Relaxed structures from a DFT study of HfCl4 adsorbed on bare Ti(0001)

They can include metastable forms and reference structures, such as a clean host or a free molecule. Learned potentials proposed many of the starting structures, and made any amorphous part.

A slab (Cl4HfTi64, net moment 4.1 μB), relaxed in r2SCAN+rVV10 with the first 32 atoms held:
69
Lattice="11.7103 0 0 -5.8552 10.1414 0 0 0 28" pbc="T T F"
Ti 0 1.69 5
Ti 2.928 1.69 5
Ti 5.855 1.69 5
Ti 8.783 1.69 5
Ti -1.464 4.226 5
Ti 1.464 4.226 5
Ti 4.391 4.226 5
Ti 7.319 4.226 5
Ti -2.928 6.761 5
Ti 0 6.761 5
Ti 2.928 6.761 5
Ti 5.855 6.761 5
Ti -4.391 9.296 5
Ti -1.464 9.296 5
Ti 1.464 9.296 5
Ti 4.391 9.296 5
Ti 1.464 0.845 7.313
Ti 4.391 0.845 7.313
Ti 7.319 0.845 7.313
Ti 10.246 0.845 7.313
Ti 0 3.381 7.313
Ti 2.928 3.381 7.313
Ti 5.855 3.381 7.313
Ti 8.783 3.381 7.313
Ti -1.464 5.916 7.313
Ti 1.464 5.916 7.313
Ti 4.391 5.916 7.313
Ti 7.319 5.916 7.313
Ti -2.928 8.451 7.313
Ti 0 8.451 7.313
Ti 2.928 8.451 7.313
Ti 5.855 8.451 7.313
Ti 4.422 4.016 9.63
Ti 6.01 6.841 9.588
Ti 2.765 6.883 9.632
Ti 0.02 1.695 9.734
Ti 8.792 1.689 9.712
Ti -1.444 4.232 9.734
Ti 1.601 4.3 9.736
Ti 2.878 1.701 9.8
Ti 5.924 1.716 9.818
Ti 7.201 4.266 9.836
Ti -2.928 6.675 9.767
Ti -0.01 6.707 9.798
Ti 4.374 9.162 9.835
Ti -4.463 9.33 9.765
Ti -1.464 9.293 9.756
Ti 1.53 9.335 9.818
Ti 4.375 5.902 11.378
Ti 10.246 0.84 11.896
Ti 4.407 0.85 11.937
Ti 0.082 3.421 11.882
Ti 8.788 3.373 11.897
Ti -2.984 8.415 11.886
Ti 0.013 8.461 11.931
Ti 1.421 0.818 11.964
Ti 7.378 0.877 11.974
Ti -1.502 5.885 11.965
Ti 2.948 3.474 12.065
Ti 1.558 5.882 12.069
Ti 7.143 5.933 12.08
Ti 5.787 8.28 12.081
Ti 5.764 3.453 12.284
Ti 2.949 8.327 12.292
Hf 4.387 5.902 13.932
Cl 3.997 3.369 14.329
Cl 6.762 4.956 14.338
Cl 2.001 6.827 14.339
Cl 4.759 8.429 14.346

A slab (Cl4HfTi64, net moment 3.6 μB), relaxed in r2SCAN+rVV10 with the first 32 atoms held:
69
Lattice="11.7103 0 0 -5.8552 10.1414 0 0 0 28" pbc="T T F"
Ti 0 1.69 5
Ti 2.928 1.69 5
Ti 5.855 1.69 5
Ti 8.783 1.69 5
Ti -1.464 4.226 5
Ti 1.464 4.226 5
Ti 4.391 4.226 5
Ti 7.319 4.226 5
Ti -2.928 6.761 5
Ti 0 6.761 5
Ti 2.928 6.761 5
Ti 5.855 6.761 5
Ti -4.391 9.296 5
Ti -1.464 9.296 5
Ti 1.464 9.296 5
Ti 4.391 9.296 5
Ti 1.464 0.845 7.313
Ti 4.391 0.845 7.313
Ti 7.319 0.845 7.313
Ti 10.246 0.845 7.313
Ti 0 3.381 7.313
Ti 2.928 3.381 7.313
Ti 5.855 3.381 7.313
Ti 8.783 3.381 7.313
Ti -1.464 5.916 7.313
Ti 1.464 5.916 7.313
Ti 4.391 5.916 7.313
Ti 7.319 5.916 7.313
Ti -2.928 8.451 7.313
Ti 0 8.451 7.313
Ti 2.928 8.451 7.313
Ti 5.855 8.451 7.313
Ti 0.002 6.566 9.608
Ti -1.627 9.385 9.608
Ti 1.641 9.392 9.648
Ti -0.001 1.689 9.739
Ti 4.388 4.219 9.72
Ti 7.327 4.226 9.705
Ti 5.863 6.763 9.704
Ti 5.865 1.526 9.813
Ti 2.998 1.735 9.788
Ti 8.717 1.725 9.823
Ti -1.522 4.249 9.762
Ti 1.541 4.255 9.789
Ti -2.811 6.823 9.807
Ti 2.797 6.844 9.814
Ti -4.395 9.229 9.763
Ti 4.394 9.22 9.824
Ti 0.004 8.45 11.402
Ti 1.493 0.827 11.9
Ti 0 3.42 11.903
Ti 5.87 3.35 11.862
Ti 8.752 3.444 11.938
Ti 4.381 5.935 11.863
Ti 7.318 5.912 11.881
Ti 5.896 8.389 11.939
Ti 10.278 0.864 11.972
Ti 2.972 3.404 11.978
Ti 4.439 0.706 12.128
Ti -1.373 6.019 12.096
Ti 1.372 6.023 12.127
Ti -2.792 8.473 12.098
Ti 7.246 0.745 12.207
Ti 2.809 8.433 12.207
Cl 9.018 0.132 13.926
Hf -0.085 8.398 13.97
Cl -2.222 7.166 14.321
Cl 5.689 0.718 14.414
Cl 2.008 7.098 14.412

A slab (Cl4HfTi64, net moment 6.1 μB), relaxed in r2SCAN+rVV10 with the first 32 atoms held:
69
Lattice="11.7103 0 0 -5.8552 10.1414 0 0 0 28" pbc="T T F"
Ti 0 1.69 5
Ti 2.928 1.69 5
Ti 5.855 1.69 5
Ti 8.783 1.69 5
Ti -1.464 4.226 5
Ti 1.464 4.226 5
Ti 4.391 4.226 5
Ti 7.319 4.226 5
Ti -2.928 6.761 5
Ti 0 6.761 5
Ti 2.928 6.761 5
Ti 5.855 6.761 5
Ti -4.391 9.296 5
Ti -1.464 9.296 5
Ti 1.464 9.296 5
Ti 4.391 9.296 5
Ti 1.464 0.845 7.313
Ti 4.391 0.845 7.313
Ti 7.319 0.845 7.313
Ti 10.246 0.845 7.313
Ti 0 3.381 7.313
Ti 2.928 3.381 7.313
Ti 5.855 3.381 7.313
Ti 8.783 3.381 7.313
Ti -1.464 5.916 7.313
Ti 1.464 5.916 7.313
Ti 4.391 5.916 7.313
Ti 7.319 5.916 7.313
Ti -2.928 8.451 7.313
Ti 0 8.451 7.313
Ti 2.928 8.451 7.313
Ti 5.855 8.451 7.313
Ti 2.801 1.767 9.585
Ti -1.471 9.113 9.64
Ti 5.99 1.786 9.662
Ti -1.483 4.219 9.73
Ti 2.914 6.754 9.733
Ti 5.844 6.776 9.703
Ti -0.016 1.621 9.778
Ti 8.81 1.618 9.833
Ti 4.418 4.122 9.826
Ti 7.276 4.242 9.816
Ti 1.537 4.255 9.764
Ti 0.081 6.732 9.777
Ti -2.952 6.796 9.781
Ti -4.27 9.306 9.837
Ti 4.421 9.317 9.774
Ti 1.359 9.366 9.758
Ti 4.379 0.787 11.45
Ti 0.032 3.389 11.874
Ti -1.457 5.914 11.905
Ti 4.405 5.922 11.895
Ti 7.297 5.965 11.912
Ti 2.865 8.482 11.866
Ti 1.624 0.891 12.005
Ti 8.812 3.391 11.981
Ti 1.522 5.884 11.99
Ti 5.881 8.418 11.953
Ti -0.047 8.463 11.991
Ti 7.191 0.815 12.085
Ti 10.264 0.826 12.057
Ti 2.989 3.218 12.064
Ti 5.813 3.306 12.221
Ti -2.812 8.478 12.233
Cl -5.758 10.088 13.79
Hf 4.07 0.924 13.941
Cl 7.587 2.485 13.906
Cl 4.293 3.398 14.335
Cl -2.442 8.839 14.725

A slab (Cl4HfTi64, net moment 6.2 μB), relaxed in r2SCAN+rVV10 with the first 32 atoms held:
69
Lattice="11.7103 0 0 -5.8552 10.1414 0 0 0 28" pbc="T T F"
Ti 0 1.69 5
Ti 2.928 1.69 5
Ti 5.855 1.69 5
Ti 8.783 1.69 5
Ti -1.464 4.226 5
Ti 1.464 4.226 5
Ti 4.391 4.226 5
Ti 7.319 4.226 5
Ti -2.928 6.761 5
Ti 0 6.761 5
Ti 2.928 6.761 5
Ti 5.855 6.761 5
Ti -4.391 9.296 5
Ti -1.464 9.296 5
Ti 1.464 9.296 5
Ti 4.391 9.296 5
Ti 1.464 0.845 7.313
Ti 4.391 0.845 7.313
Ti 7.319 0.845 7.313
Ti 10.246 0.845 7.313
Ti 0 3.381 7.313
Ti 2.928 3.381 7.313
Ti 5.855 3.381 7.313
Ti 8.783 3.381 7.313
Ti -1.464 5.916 7.313
Ti 1.464 5.916 7.313
Ti 4.391 5.916 7.313
Ti 7.319 5.916 7.313
Ti -2.928 8.451 7.313
Ti 0 8.451 7.313
Ti 2.928 8.451 7.313
Ti 5.855 8.451 7.313
Ti 1.49 4.043 9.598
Ti 3.098 6.83 9.599
Ti -0.161 6.855 9.633
Ti 5.859 1.685 9.704
Ti 7.328 4.225 9.704
Ti -4.4 9.3 9.726
Ti -0.097 1.702 9.817
Ti 2.982 1.702 9.773
Ti 8.803 1.678 9.825
Ti -1.345 4.311 9.81
Ti 4.333 4.261 9.816
Ti -2.926 6.688 9.787
Ti 5.873 6.709 9.77
Ti 1.446 9.153 9.81
Ti -1.402 9.334 9.785
Ti 4.331 9.374 9.818
Ti 1.453 5.921 11.382
Ti 7.248 0.794 11.929
Ti 1.467 0.871 11.901
Ti 5.898 3.357 11.887
Ti 8.793 3.468 11.928
Ti 5.833 8.434 11.902
Ti -2.956 8.468 11.877
Ti 4.424 0.875 11.954
Ti 0.139 3.507 12.043
Ti 7.306 5.875 11.954
Ti 2.881 8.269 12.044
Ti 2.855 3.474 12.096
Ti 4.272 5.936 12.096
Ti -0.032 8.324 12.148
Ti 10.237 0.851 12.159
Ti -1.371 5.998 12.15
Cl -1.456 2.791 13.816
Cl 2.711 10.008 13.817
Hf 1.56 5.86 13.855
Cl 3.699 4.63 14.293
Cl -0.565 7.08 14.404

A slab (Ti64, net moment 4.7 μB), relaxed in r2SCAN+rVV10 with the first 32 atoms held:
64
Lattice="11.7103 0 0 -5.8552 10.1414 0 0 0 24" pbc="T T F"
Ti 0 1.69 5
Ti 2.928 1.69 5
Ti 5.855 1.69 5
Ti 8.783 1.69 5
Ti -1.464 4.226 5
Ti 1.464 4.226 5
Ti 4.391 4.226 5
Ti 7.319 4.226 5
Ti -2.928 6.761 5
Ti 0 6.761 5
Ti 2.928 6.761 5
Ti 5.855 6.761 5
Ti -4.391 9.296 5
Ti -1.464 9.296 5
Ti 1.464 9.296 5
Ti 4.391 9.296 5
Ti 1.464 0.845 7.313
Ti 4.391 0.845 7.313
Ti 7.319 0.845 7.313
Ti 10.246 0.845 7.313
Ti 0 3.381 7.313
Ti 2.928 3.381 7.313
Ti 5.855 3.381 7.313
Ti 8.783 3.381 7.313
Ti -1.464 5.916 7.313
Ti 1.464 5.916 7.313
Ti 4.391 5.916 7.313
Ti 7.319 5.916 7.313
Ti -2.928 8.451 7.313
Ti 0 8.451 7.313
Ti 2.928 8.451 7.313
Ti 5.855 8.451 7.313
Ti 4.395 4.156 9.732
Ti 2.868 6.795 9.731
Ti 5.913 6.79 9.735
Ti 0.013 1.682 9.762
Ti 2.904 1.694 9.775
Ti 5.875 1.698 9.776
Ti 8.778 1.686 9.761
Ti -1.463 4.234 9.762
Ti 7.281 4.246 9.764
Ti 1.506 4.25 9.765
Ti -2.924 6.741 9.778
Ti -0.007 6.741 9.775
Ti 4.389 9.249 9.764
Ti -4.407 9.313 9.776
Ti -1.462 9.297 9.785
Ti 1.48 9.309 9.776
Ti 4.381 5.913 11.78
Ti 10.248 0.825 11.936
Ti 0.018 3.389 11.937
Ti 8.765 3.39 11.937
Ti 1.477 0.837 11.984
Ti 7.305 0.838 11.978
Ti 4.389 0.879 11.957
Ti 2.914 3.389 11.987
Ti 5.869 3.396 11.989
Ti -1.466 5.932 11.982
Ti 1.46 5.902 11.987
Ti 7.313 5.899 11.987
Ti -2.954 8.439 11.959
Ti 0.024 8.438 11.958
Ti 2.943 8.457 11.988
Ti 5.839 8.456 11.985

A slab (Cl4HfTi64, net moment 9.9 μB), relaxed in rev-vdW-DF2 with the first 32 atoms held:
69
Lattice="11.6682 0 0 -5.8341 10.1049 0 0 0 27.8992" pbc="T T F"
Ti 0 1.684 4.982
Ti 2.917 1.684 4.982
Ti 5.834 1.684 4.982
Ti 8.751 1.684 4.982
Ti -1.459 4.211 4.982
Ti 1.459 4.211 4.982
Ti 4.375 4.211 4.982
Ti 7.293 4.211 4.982
Ti -2.917 6.737 4.982
Ti 0 6.737 4.982
Ti 2.917 6.737 4.982
Ti 5.834 6.737 4.982
Ti -4.375 9.262 4.982
Ti -1.459 9.262 4.982
Ti 1.459 9.262 4.982
Ti 4.375 9.262 4.982
Ti 1.459 0.842 7.287
Ti 4.375 0.842 7.287
Ti 7.293 0.842 7.287
Ti 10.209 0.842 7.287
Ti 0 3.369 7.287
Ti 2.918 3.369 7.287
Ti 5.834 3.369 7.287
Ti 8.751 3.369 7.287
Ti -1.459 5.895 7.287
Ti 1.459 5.895 7.287
Ti 4.375 5.895 7.287
Ti 7.293 5.895 7.287
Ti -2.917 8.421 7.287
Ti 0 8.421 7.287
Ti 2.918 8.421 7.287
Ti 5.834 8.421 7.287
Ti 4.404 4.005 9.518
Ti 5.977 6.847 9.509
Ti 2.75 6.841 9.583
Ti 5.824 1.626 9.704
Ti 0.026 1.709 9.652
Ti 8.691 1.759 9.683
Ti -1.529 4.218 9.668
Ti 1.56 4.297 9.657
Ti 7.214 4.259 9.727
Ti 0.016 6.63 9.687
Ti -2.853 6.72 9.691
Ti -4.472 9.296 9.697
Ti -1.484 9.29 9.701
Ti 1.571 9.315 9.671
Ti 2.866 1.662 9.762
Ti 4.355 9.137 9.776
Ti 4.379 5.847 11.308
Ti 0.073 8.365 11.748
Ti 7.305 0.796 11.849
Ti 10.175 0.875 11.763
Ti 0.03 3.466 11.756
Ti -1.374 5.902 11.85
Ti -2.986 8.445 11.823
Ti 1.355 0.796 11.863
Ti 4.377 0.827 11.936
Ti 8.734 3.408 11.919
Ti 2.933 3.531 11.872
Ti 7.165 5.974 11.885
Ti 5.855 3.342 11.964
Ti 5.777 8.239 12.081
Ti 2.933 8.267 12.082
Ti 1.611 5.876 12.305
Hf 4.583 5.658 13.839
Cl 4.214 2.893 13.916
Cl 6.998 4.572 13.957
Cl 4.487 8.23 14.234
Cl 2.163 5.883 14.644

A slab (Cl4HfTi64, net moment 2.6 μB), relaxed in vdW-DF2 with the first 32 atoms held:
69
Lattice="11.8977 0 0 -5.9488 10.3037 0 0 0 28.448" pbc="T T F"
Ti 0 1.717 5.08
Ti 2.975 1.717 5.08
Ti 5.949 1.717 5.08
Ti 8.924 1.717 5.08
Ti -1.487 4.294 5.08
Ti 1.487 4.294 5.08
Ti 4.461 4.294 5.08
Ti 7.436 4.294 5.08
Ti -2.975 6.869 5.08
Ti 0 6.869 5.08
Ti 2.975 6.869 5.08
Ti 5.949 6.869 5.08
Ti -4.461 9.445 5.08
Ti -1.487 9.445 5.08
Ti 1.487 9.445 5.08
Ti 4.461 9.445 5.08
Ti 1.487 0.859 7.43
Ti 4.461 0.859 7.43
Ti 7.436 0.859 7.43
Ti 10.41 0.859 7.43
Ti 0 3.435 7.43
Ti 2.975 3.435 7.43
Ti 5.949 3.435 7.43
Ti 8.924 3.435 7.43
Ti -1.487 6.011 7.43
Ti 1.487 6.011 7.43
Ti 4.461 6.011 7.43
Ti 7.436 6.011 7.43
Ti -2.975 8.586 7.43
Ti 0 8.586 7.43
Ti 2.975 8.586 7.43
Ti 5.949 8.586 7.43
Ti 6.093 6.969 9.746
Ti 4.495 4.099 9.752
Ti -1.526 4.297 9.841
Ti 2.802 6.935 9.762
Ti 1.542 9.513 9.831
Ti 5.96 1.7 9.904
Ti 8.883 1.724 9.861
Ti 0.013 1.762 9.852
Ti 7.345 4.341 9.936
Ti 1.576 4.378 9.86
Ti -2.916 6.821 9.877
Ti 0.025 6.778 9.889
Ti 4.479 9.309 9.897
Ti -4.575 9.463 9.902
Ti -1.523 9.454 9.865
Ti 2.908 1.7 9.976
Ti 4.458 6.018 11.636
Ti 10.422 0.799 11.99
Ti 0.059 3.545 12.006
Ti 0.052 8.549 11.982
Ti -3.075 8.604 12.026
Ti 1.343 0.778 12.114
Ti 4.485 0.819 12.122
Ti 7.436 0.843 12.101
Ti 8.962 3.422 12.063
Ti 2.99 3.609 12.121
Ti -1.381 6.008 12.082
Ti 7.324 6.114 12.135
Ti 2.962 8.488 12.07
Ti 5.979 3.41 12.248
Ti 1.617 6.023 12.59
Ti 5.851 8.45 12.575
Cl 4.233 3.001 14.308
Hf 4.63 5.711 14.272
Cl 7.129 4.745 14.36
Cl 2.211 6.114 15.026
Cl 5.511 7.998 15.021

A slab (Cl4HfTi64, net moment 9.2 μB), relaxed in rev-vdW-DF2 with the first 32 atoms held:
69
Lattice="11.6682 0 0 -5.8341 10.1049 0 0 0 27.8992" pbc="T T F"
Ti 0 1.684 4.982
Ti 2.917 1.684 4.982
Ti 5.834 1.684 4.982
Ti 8.751 1.684 4.982
Ti -1.459 4.211 4.982
Ti 1.459 4.211 4.982
Ti 4.375 4.211 4.982
Ti 7.293 4.211 4.982
Ti -2.917 6.737 4.982
Ti 0 6.737 4.982
Ti 2.917 6.737 4.982
Ti 5.834 6.737 4.982
Ti -4.375 9.262 4.982
Ti -1.459 9.262 4.982
Ti 1.459 9.262 4.982
Ti 4.375 9.262 4.982
Ti 1.459 0.842 7.287
Ti 4.375 0.842 7.287
Ti 7.293 0.842 7.287
Ti 10.209 0.842 7.287
Ti 0 3.369 7.287
Ti 2.918 3.369 7.287
Ti 5.834 3.369 7.287
Ti 8.751 3.369 7.287
Ti -1.459 5.895 7.287
Ti 1.459 5.895 7.287
Ti 4.375 5.895 7.287
Ti 7.293 5.895 7.287
Ti -2.917 8.421 7.287
Ti 0 8.421 7.287
Ti 2.918 8.421 7.287
Ti 5.834 8.421 7.287
Ti 1.464 4.027 9.491
Ti 3.079 6.824 9.491
Ti 5.777 1.774 9.645
Ti 7.187 4.215 9.646
Ti -0.178 6.84 9.602
Ti 2.931 1.636 9.665
Ti -0.09 1.668 9.746
Ti 4.312 4.247 9.727
Ti -2.914 6.59 9.679
Ti 5.883 6.749 9.665
Ti -4.363 9.256 9.66
Ti -1.33 9.333 9.679
Ti 4.345 9.349 9.746
Ti 8.793 1.66 9.752
Ti -1.358 4.281 9.755
Ti 1.448 9.14 9.755
Ti 1.493 5.875 11.294
Ti -2.798 8.352 11.715
Ti 1.458 0.817 11.829
Ti 4.398 0.816 11.839
Ti 7.153 0.88 11.812
Ti 8.648 3.471 11.812
Ti 7.327 5.888 11.839
Ti 5.855 8.434 11.829
Ti 2.846 3.376 11.879
Ti 5.783 3.398 11.948
Ti 0.166 3.48 11.931
Ti 4.333 5.952 11.879
Ti 2.904 8.222 11.931
Ti 10.197 0.85 12.058
Ti -1.336 5.974 12.167
Ti -0.008 8.275 12.167
Cl -1.499 2.879 13.673
Hf 1.751 5.726 13.747
Cl 2.592 9.965 13.673
Cl 4.01 4.422 13.907
Cl -0.385 6.959 14.371

A slab (Cl4HfTi64, net moment 2.5 μB), relaxed in vdW-DF2 with the first 32 atoms held:
69
Lattice="11.8977 0 0 -5.9488 10.3037 0 0 0 28.448" pbc="T T F"
Ti 0 1.717 5.08
Ti 2.975 1.717 5.08
Ti 5.949 1.717 5.08
Ti 8.924 1.717 5.08
Ti -1.487 4.294 5.08
Ti 1.487 4.294 5.08
Ti 4.461 4.294 5.08
Ti 7.436 4.294 5.08
Ti -2.975 6.869 5.08
Ti 0 6.869 5.08
Ti 2.975 6.869 5.08
Ti 5.949 6.869 5.08
Ti -4.461 9.445 5.08
Ti -1.487 9.445 5.08
Ti 1.487 9.445 5.08
Ti 4.461 9.445 5.08
Ti 1.487 0.859 7.43
Ti 4.461 0.859 7.43
Ti 7.436 0.859 7.43
Ti 10.41 0.859 7.43
Ti 0 3.435 7.43
Ti 2.975 3.435 7.43
Ti 5.949 3.435 7.43
Ti 8.924 3.435 7.43
Ti -1.487 6.011 7.43
Ti 1.487 6.011 7.43
Ti 4.461 6.011 7.43
Ti 7.436 6.011 7.43
Ti -2.975 8.586 7.43
Ti 0 8.586 7.43
Ti 2.975 8.586 7.43
Ti 5.949 8.586 7.43
Ti 1.512 4.119 9.7
Ti 3.138 6.935 9.7
Ti 5.915 1.76 9.81
Ti 7.383 4.301 9.81
Ti -0.179 6.973 9.78
Ti -4.469 9.45 9.84
Ti -0.09 1.713 9.921
Ti 3.005 1.701 9.872
Ti 4.41 4.323 9.936
Ti -2.981 6.746 9.869
Ti 5.978 6.851 9.872
Ti -1.384 9.513 9.869
Ti 4.42 9.525 9.921
Ti 8.958 1.698 9.975
Ti -1.374 4.367 9.951
Ti 1.48 9.311 9.951
Ti 1.494 6.007 11.561
Ti -2.908 8.548 11.947
Ti 1.496 0.853 12.045
Ti 5.958 8.582 12.045
Ti 4.489 0.845 12.07
Ti 7.298 0.861 12.066
Ti 5.983 3.415 12.069
Ti 8.852 3.552 12.066
Ti 7.462 5.993 12.07
Ti 0.183 3.545 12.168
Ti 2.91 3.47 12.172
Ti 4.399 6.049 12.173
Ti 2.97 8.373 12.168
Ti 10.44 0.842 12.278
Ti -1.421 6.117 12.355
Ti -0.059 8.476 12.354
Cl -1.5 2.891 13.98
Cl 2.695 10.158 13.98
Hf 1.685 5.896 14.093
Cl 3.923 4.604 14.398
Cl -0.485 7.149 14.691
